Relaxed structures: Cmcm FeAl6(100) on Fd-3m C(110)

1 cell of FeAl6(100) on 6 of C(110), with [010] along [1-1-1]; the film is strained by +0.6% and −3.5% in the plane and +1.0% along its normal. The learned potential PET-MAD placed the film on the substrate, for up to three pairs of terminations. DFT then relaxed up to 6 Å on each side of the interface, with the rest of the substrate held and the rest of the film rigid, and the same atoms of each slab alone.

The strained slab of Cmcm FeAl6(100) alone (48 Al and 8 Fe atoms), relaxed in r2SCAN+rVV10:
56
Lattice="5.0329 3.5588 0 -5.0329 7.1176 0 0 0 26.88" pbc="T T F"
Al -1.183 2.144 6.617
Al 3.976 2.916 6.614
Al 1.169 6.27 6.617
Al -1.418 7.32 6.618
Al 1.459 2.25 7.109
Al -2.396 4.864 7.117
Al 0.003 4.244 7.843
Al -3.794 6.901 7.844
Fe 2.377 4.342 7.917
Fe 0.358 8.251 7.918
Al 1.581 6.39 9.122
Al -1.309 9.685 9.12
Al -0.84 1.817 9.228
Al -1.222 6.885 9.228
Al 1.495 3.77 10.128
Al 1.191 8.894 10.128
Al -1.252 4.375 10.226
Al -3.497 8.126 10.226
Al 4.218 3.84 11.515
Al 0.217 6.348 11.517
Fe -0.006 2.506 11.585
Al 2.682 5.908 11.565
Fe -2.149 6.328 11.586
Al -1.219 8.487 11.564
Al 1.662 3.661 12.922
Al -1.066 4.397 12.868
Al -3.579 7.954 12.868
Al 1.239 8.697 12.922
Al -0.85 1.876 13.912
Al -1.274 6.917 13.912
Al 1.457 6.18 13.968
Al -1.067 9.734 13.966
Al 1.657 2.075 15.278
Al 0.173 4.176 15.277
Fe 2.533 4.269 15.278
Al -2.296 4.624 15.28
Al -3.786 6.716 15.277
Fe 0.374 8.083 15.278
Al 1.446 6.176 16.614
Al -1.061 9.739 16.613
Al -0.898 1.856 16.685
Al -1.241 6.954 16.688
Al 1.649 3.645 17.572
Al 1.255 8.704 17.577
Al -1.062 4.406 17.683
Al -3.59 7.953 17.685
Fe -0.025 2.474 18.88
Fe -2.11 6.33 18.886
Al 4.12 3.862 19.229
Al 2.664 5.914 19.229
Al 0.23 6.456 19.234
Al -1.231 8.507 19.23
Al 1.604 3.609 20.203
Al -1.065 4.404 20.246
Al -3.586 7.961 20.25
Al 1.292 8.754 20.214
